Relaxed structures from a DFT study of CH2N adsorbed on Co/Si-terminated CoSi(100)

They can include metastable forms and reference structures, such as a clean host or a free molecule. Learned potentials proposed many of the starting structures, and made any amorphous part.

A slab (CCo48H2NSi48), relaxed in rev-vdW-DF2 with the first 48 atoms held:
100
Lattice="12.4992 0 0 -3.1248 9.3744 0 0 0 25" pbc="T T F"
Co 0 2.219 6
Co 6.25 2.219 6
Co 3.125 5.344 6
Co 9.374 5.344 6
Co 0 8.469 6
Co 6.25 8.469 6
Si 0.983 0 6.055
Si 7.232 0 6.055
Si 4.107 3.125 6.055
Si 10.357 3.125 6.055
Si 0.983 6.25 6.055
Si 7.232 6.25 6.055
Si 4.687 0.58 6.874
Si 10.937 0.58 6.874
Co 2.468 1.562 6.929
Co 8.718 1.562 6.929
Si 1.562 3.704 6.874
Si 7.812 3.704 6.874
Co -0.657 4.687 6.929
Co 5.593 4.687 6.929
Si -1.562 6.829 6.874
Si 4.687 6.829 6.874
Co 2.468 7.812 6.929
Co 8.718 7.812 6.929
Co 4.687 2.468 8.21
Co 10.937 2.468 8.21
Co 1.562 5.593 8.21
Co 7.812 5.593 8.21
Co -1.562 8.718 8.21
Co 4.687 8.718 8.21
Si 0.58 1.562 8.264
Si 6.829 1.562 8.264
Si 3.704 4.687 8.264
Si 9.954 4.687 8.264
Si 0.58 7.812 8.264
Si 6.829 7.812 8.264
Co 5.344 0 9.139
Co 11.594 0 9.139
Si 3.125 0.983 9.084
Si 9.374 0.983 9.084
Co 2.219 3.125 9.139
Co 8.469 3.125 9.139
Si 0 4.107 9.084
Si 6.25 4.107 9.084
Co -0.906 6.25 9.139
Co 5.344 6.25 9.139
Si 3.125 7.232 9.084
Si 9.374 7.232 9.084
Co 0.012 2.212 10.42
Co 6.26 2.221 10.427
Co 3.137 5.34 10.425
Co 9.393 5.35 10.429
Co 0.012 8.466 10.419
Co 6.259 8.467 10.425
Si 7.23 0.006 10.492
Si 4.108 3.125 10.496
Si 10.358 3.119 10.486
Si 0.985 6.247 10.492
Si 7.241 6.254 10.493
Si -2.147 9.368 10.5
Si 4.691 0.571 11.302
Si 10.938 0.571 11.311
Co 2.481 1.531 11.314
Co 8.726 1.55 11.309
Si 1.571 3.69 11.299
Si 7.818 3.705 11.306
Co -0.638 4.648 11.305
Co 5.614 4.666 11.311
Si -1.536 6.819 11.29
Si 4.687 6.821 11.298
Co 2.483 7.786 11.309
Co 8.736 7.798 11.371
Co 4.733 2.491 12.614
Co 10.977 2.475 12.601
Co 1.613 5.608 12.605
Co 7.867 5.626 12.614
Co -1.531 8.722 12.611
Co 4.726 8.751 12.608
Si 0.596 1.534 12.833
Si 6.859 1.555 12.847
Si 3.738 4.671 12.846
Si 9.994 4.658 12.842
Si 0.608 7.798 12.847
Si 6.829 7.817 12.768
Co 2.212 3.064 13.402
Co 8.451 3.095 13.425
Co -0.88 6.181 13.384
Co 5.336 6.21 13.4
Co 2.213 9.324 13.401
Co 11.509 0.029 13.545
Si 3.22 0.936 13.469
Si 9.424 0.986 13.504
Si 0.102 4.052 13.462
Si 6.343 4.092 13.476
Si 9.52 7.106 13.521
Si 3.223 7.198 13.47
N 8.772 8.05 14.86
C 8.675 7.927 16.13
H 9.037 7.024 16.64
H 8.226 8.723 16.736

A slab (CCo48H2NSi48), relaxed in rev-vdW-DF2 with the first 48 atoms held:
100
Lattice="12.4992 0 0 -3.1248 9.3744 0 0 0 25" pbc="T T F"
Co 0 2.219 6
Co 6.25 2.219 6
Co 3.125 5.344 6
Co 9.374 5.344 6
Co 0 8.469 6
Co 6.25 8.469 6
Si 0.983 0 6.055
Si 7.232 0 6.055
Si 4.107 3.125 6.055
Si 10.357 3.125 6.055
Si 0.983 6.25 6.055
Si 7.232 6.25 6.055
Si 4.687 0.58 6.874
Si 10.937 0.58 6.874
Co 2.468 1.562 6.929
Co 8.718 1.562 6.929
Si 1.562 3.704 6.874
Si 7.812 3.704 6.874
Co -0.657 4.687 6.929
Co 5.593 4.687 6.929
Si -1.562 6.829 6.874
Si 4.687 6.829 6.874
Co 2.468 7.812 6.929
Co 8.718 7.812 6.929
Co 4.687 2.468 8.21
Co 10.937 2.468 8.21
Co 1.562 5.593 8.21
Co 7.812 5.593 8.21
Co -1.562 8.718 8.21
Co 4.687 8.718 8.21
Si 0.58 1.562 8.264
Si 6.829 1.562 8.264
Si 3.704 4.687 8.264
Si 9.954 4.687 8.264
Si 0.58 7.812 8.264
Si 6.829 7.812 8.264
Co 5.344 0 9.139
Co 11.594 0 9.139
Si 3.125 0.983 9.084
Si 9.374 0.983 9.084
Co 2.219 3.125 9.139
Co 8.469 3.125 9.139
Si 0 4.107 9.084
Si 6.25 4.107 9.084
Co -0.906 6.25 9.139
Co 5.344 6.25 9.139
Si 3.125 7.232 9.084
Si 9.374 7.232 9.084
Co 0.01 2.218 10.423
Co 6.264 2.225 10.396
Co 3.131 5.33 10.426
Co 9.388 5.347 10.419
Co 0.017 8.47 10.428
Co 6.265 8.495 10.428
Si 0.989 0.004 10.492
Si 7.232 0.026 10.507
Si 4.116 3.106 10.518
Si 10.341 3.12 10.509
Si 0.981 6.243 10.492
Si 7.236 6.258 10.479
Si 4.717 0.582 11.304
Si 10.96 0.573 11.297
Co 2.503 1.536 11.315
Si 1.57 3.686 11.305
Si 7.803 3.713 11.293
Co -0.646 4.651 11.317
Co 5.598 4.665 11.3
Si -1.552 6.819 11.302
Si 4.683 6.814 11.288
Co 2.479 7.784 11.303
Co 8.736 7.788 11.308
Co 8.693 1.568 11.417
Co 10.966 2.462 12.613
Co 1.604 5.6 12.609
Co 7.863 5.641 12.591
Co -1.517 8.742 12.607
Co 4.738 8.699 12.589
Co 4.809 2.47 12.678
Si 0.607 1.549 12.84
Si 3.738 4.66 12.846
Si 0.606 7.787 12.832
Si 9.992 4.694 12.852
Si 6.866 7.79 12.854
Si 6.934 1.467 13.174
Co 2.22 3.064 13.411
Si 6.33 4.135 13.437
Co -0.903 6.196 13.408
Co 5.327 6.208 13.406
Co 2.205 9.294 13.396
Co 8.482 9.316 13.413
Si 3.232 0.94 13.469
Si 9.515 0.866 13.532
Co 8.458 3.192 13.455
Si 0.091 4.057 13.473
Si 3.211 7.181 13.455
Si 9.482 7.195 13.469
N 8.237 1.644 14.603
C 8.379 2.734 15.436
H 9.338 2.862 15.95
H 7.489 3.065 15.979

A slab (CCo48H2NSi48), relaxed in rev-vdW-DF2 with the first 48 atoms held:
100
Lattice="12.4992 0 0 -3.1248 9.3744 0 0 0 25" pbc="T T F"
Co 0 2.219 6
Co 6.25 2.219 6
Co 3.125 5.344 6
Co 9.374 5.344 6
Co 0 8.469 6
Co 6.25 8.469 6
Si 0.983 0 6.055
Si 7.232 0 6.055
Si 4.107 3.125 6.055
Si 10.357 3.125 6.055
Si 0.983 6.25 6.055
Si 7.232 6.25 6.055
Si 4.687 0.58 6.874
Si 10.937 0.58 6.874
Co 2.468 1.562 6.929
Co 8.718 1.562 6.929
Si 1.562 3.704 6.874
Si 7.812 3.704 6.874
Co -0.657 4.687 6.929
Co 5.593 4.687 6.929
Si -1.562 6.829 6.874
Si 4.687 6.829 6.874
Co 2.468 7.812 6.929
Co 8.718 7.812 6.929
Co 4.687 2.468 8.21
Co 10.937 2.468 8.21
Co 1.562 5.593 8.21
Co 7.812 5.593 8.21
Co -1.562 8.718 8.21
Co 4.687 8.718 8.21
Si 0.58 1.562 8.264
Si 6.829 1.562 8.264
Si 3.704 4.687 8.264
Si 9.954 4.687 8.264
Si 0.58 7.812 8.264
Si 6.829 7.812 8.264
Co 5.344 0 9.139
Co 11.594 0 9.139
Si 3.125 0.983 9.084
Si 9.374 0.983 9.084
Co 2.219 3.125 9.139
Co 8.469 3.125 9.139
Si 0 4.107 9.084
Si 6.25 4.107 9.084
Co -0.906 6.25 9.139
Co 5.344 6.25 9.139
Si 3.125 7.232 9.084
Si 9.374 7.232 9.084
Co 0.02 2.217 10.414
Co 6.263 2.215 10.42
Co 3.134 5.339 10.428
Co 9.387 5.342 10.421
Co 0.013 8.465 10.426
Co 6.266 8.487 10.431
Si 0.986 0 10.492
Si 7.238 0.005 10.497
Si 4.11 3.123 10.496
Si 10.35 3.118 10.495
Si 0.982 6.246 10.495
Si 7.234 6.252 10.485
Si 4.694 0.571 11.3
Si 10.96 0.566 11.299
Co 2.492 1.535 11.311
Si 1.569 3.691 11.305
Si 7.819 3.707 11.307
Co -0.647 4.652 11.313
Co 5.603 4.672 11.305
Si -1.552 6.814 11.303
Si 4.69 6.823 11.3
Co 2.484 7.787 11.307
Co 8.736 7.779 11.309
Co 8.725 1.554 11.399
Co 4.752 2.496 12.623
Co 10.984 2.463 12.586
Co 1.601 5.607 12.613
Co 7.857 5.625 12.603
Co -1.511 8.735 12.607
Co 4.745 8.724 12.607
Si 0.613 1.548 12.846
Si 6.849 1.529 12.816
Si 3.732 4.674 12.844
Si 9.969 4.667 12.843
Si 0.61 7.789 12.844
Si 6.864 7.796 12.858
Co 2.218 3.07 13.409
Co -0.913 6.183 13.408
Co 5.328 6.21 13.417
Co 2.209 9.32 13.404
Co 8.496 9.311 13.397
Si 3.229 0.947 13.47
Co 8.428 3.121 13.495
Si 0.086 4.048 13.467
Si 6.324 4.115 13.465
Si 3.216 7.201 13.465
Si 9.481 7.184 13.463
Si 9.518 0.873 13.569
N 8.619 1.714 14.838
C 8.924 2.861 15.483
H 9.97 3.162 15.649
H 8.187 3.254 16.194

A slab (CCo48H2NSi48), relaxed in rev-vdW-DF2 with the first 48 atoms held:
100
Lattice="12.4992 0 0 -3.1248 9.3744 0 0 0 25" pbc="T T F"
Co 0 2.219 6
Co 6.25 2.219 6
Co 3.125 5.344 6
Co 9.374 5.344 6
Co 0 8.469 6
Co 6.25 8.469 6
Si 0.983 0 6.055
Si 7.232 0 6.055
Si 4.107 3.125 6.055
Si 10.357 3.125 6.055
Si 0.983 6.25 6.055
Si 7.232 6.25 6.055
Si 4.687 0.58 6.874
Si 10.937 0.58 6.874
Co 2.468 1.562 6.929
Co 8.718 1.562 6.929
Si 1.562 3.704 6.874
Si 7.812 3.704 6.874
Co -0.657 4.687 6.929
Co 5.593 4.687 6.929
Si -1.562 6.829 6.874
Si 4.687 6.829 6.874
Co 2.468 7.812 6.929
Co 8.718 7.812 6.929
Co 4.687 2.468 8.21
Co 10.937 2.468 8.21
Co 1.562 5.593 8.21
Co 7.812 5.593 8.21
Co -1.562 8.718 8.21
Co 4.687 8.718 8.21
Si 0.58 1.562 8.264
Si 6.829 1.562 8.264
Si 3.704 4.687 8.264
Si 9.954 4.687 8.264
Si 0.58 7.812 8.264
Si 6.829 7.812 8.264
Co 5.344 0 9.139
Co 11.594 0 9.139
Si 3.125 0.983 9.084
Si 9.374 0.983 9.084
Co 2.219 3.125 9.139
Co 8.469 3.125 9.139
Si 0 4.107 9.084
Si 6.25 4.107 9.084
Co -0.906 6.25 9.139
Co 5.344 6.25 9.139
Si 3.125 7.232 9.084
Si 9.374 7.232 9.084
Co -0.015 2.213 10.448
Co 6.256 2.208 10.419
Co 3.134 5.341 10.423
Co 9.389 5.335 10.419
Co 0.02 8.47 10.425
Co 6.264 8.475 10.434
Si 0.985 0.001 10.494
Si 7.236 0.001 10.5
Si 4.104 3.122 10.491
Si 10.346 3.108 10.529
Si 0.986 6.252 10.492
Si 7.234 6.251 10.469
Si 4.696 0.575 11.305
Si 10.951 0.584 11.308
Co 2.485 1.538 11.308
Si 1.563 3.694 11.306
Si 7.799 3.697 11.288
Co -0.636 4.65 11.319
Co 5.596 4.665 11.294
Si -1.538 6.828 11.289
Si 4.689 6.819 11.304
Co 2.491 7.793 11.312
Co 8.752 7.774 11.283
Co 8.74 1.537 11.375
Co 4.743 2.505 12.614
Co 1.608 5.616 12.608
Co 7.847 5.627 12.578
Co -1.491 8.739 12.607
Co 4.728 8.723 12.632
Si 9.97 4.77 12.748
Si 0.63 1.547 12.846
Si 6.857 1.573 12.81
Co 10.95 2.49 12.759
Si 3.731 4.678 12.844
Si 6.891 7.727 12.821
Si 0.629 7.8 12.848
Co 2.213 3.078 13.411
Co 8.467 3.19 13.434
Co -0.902 6.205 13.408
Co 5.329 6.193 13.42
Co 2.221 9.341 13.411
Co 8.519 9.276 13.356
Si 9.493 0.676 13.472
Si 3.231 0.959 13.476
Si 0.105 4.084 13.501
Si 6.336 4.1 13.459
Si 3.205 7.193 13.478
Si 9.495 7.188 13.468
N 9.763 2.154 14.371
C 9.284 3.011 15.316
H 9.911 3.864 15.595
H 8.622 2.61 16.091

A slab (CCo48H2NSi48), relaxed in rev-vdW-DF2 with the first 48 atoms held:
100
Lattice="12.4992 0 0 -3.1248 9.3744 0 0 0 25" pbc="T T F"
Co 0 2.219 6
Co 6.25 2.219 6
Co 3.125 5.344 6
Co 9.374 5.344 6
Co 0 8.469 6
Co 6.25 8.469 6
Si 0.983 0 6.055
Si 7.232 0 6.055
Si 4.107 3.125 6.055
Si 10.357 3.125 6.055
Si 0.983 6.25 6.055
Si 7.232 6.25 6.055
Si 4.687 0.58 6.874
Si 10.937 0.58 6.874
Co 2.468 1.562 6.929
Co 8.718 1.562 6.929
Si 1.562 3.704 6.874
Si 7.812 3.704 6.874
Co -0.657 4.687 6.929
Co 5.593 4.687 6.929
Si -1.562 6.829 6.874
Si 4.687 6.829 6.874
Co 2.468 7.812 6.929
Co 8.718 7.812 6.929
Co 4.687 2.468 8.21
Co 10.937 2.468 8.21
Co 1.562 5.593 8.21
Co 7.812 5.593 8.21
Co -1.562 8.718 8.21
Co 4.687 8.718 8.21
Si 0.58 1.562 8.264
Si 6.829 1.562 8.264
Si 3.704 4.687 8.264
Si 9.954 4.687 8.264
Si 0.58 7.812 8.264
Si 6.829 7.812 8.264
Co 5.344 0 9.139
Co 11.594 0 9.139
Si 3.125 0.983 9.084
Si 9.374 0.983 9.084
Co 2.219 3.125 9.139
Co 8.469 3.125 9.139
Si 0 4.107 9.084
Si 6.25 4.107 9.084
Co -0.906 6.25 9.139
Co 5.344 6.25 9.139
Si 3.125 7.232 9.084
Si 9.374 7.232 9.084
Co 0.01 2.216 10.428
Co 6.26 2.214 10.426
Co 3.139 5.343 10.419
Co 9.384 5.343 10.426
Co 0.014 8.47 10.418
Co 6.263 8.467 10.428
Si 0.986 0 10.503
Si 7.232 0.001 10.487
Si 4.109 3.118 10.485
Si 10.355 3.125 10.493
Si 0.986 6.248 10.486
Si 7.234 6.251 10.496
Si 4.693 0.549 11.343
Si 10.942 0.572 11.306
Co 2.476 1.541 11.315
Co 8.73 1.535 11.312
Si 1.565 3.7 11.294
Si 7.813 3.695 11.303
Co -0.645 4.667 11.305
Co 5.605 4.663 11.305
Si -1.558 6.829 11.302
Si 4.692 6.82 11.304
Co 2.488 7.793 11.315
Co 8.746 7.79 11.313
Co 4.707 2.466 12.588
Co 10.976 2.493 12.61
Co 1.612 5.61 12.602
Co 7.856 5.614 12.612
Co 4.726 8.741 12.605
Co -1.481 8.764 12.639
Si 6.84 1.529 12.836
Si 9.98 4.672 12.845
Si 0.618 7.773 12.783
Si 6.86 7.801 12.837
Si 0.6 1.563 12.859
Si 3.745 4.668 12.851
Co 2.199 3.108 13.404
Co 8.449 3.071 13.404
Co -0.916 6.205 13.403
Co 5.346 6.198 13.399
Co 8.462 9.326 13.411
Si 9.466 0.948 13.473
Si 0.085 4.083 13.465
Si 6.329 4.058 13.466
Si 3.233 7.174 13.499
Si 9.48 7.208 13.472
Co 2.242 9.25 13.512
Si 3.134 1.015 13.574
N 4.186 0.373 14.907
C 4.121 0.338 16.185
H 3.251 0.74 16.72
H 1.815 9.279 16.772
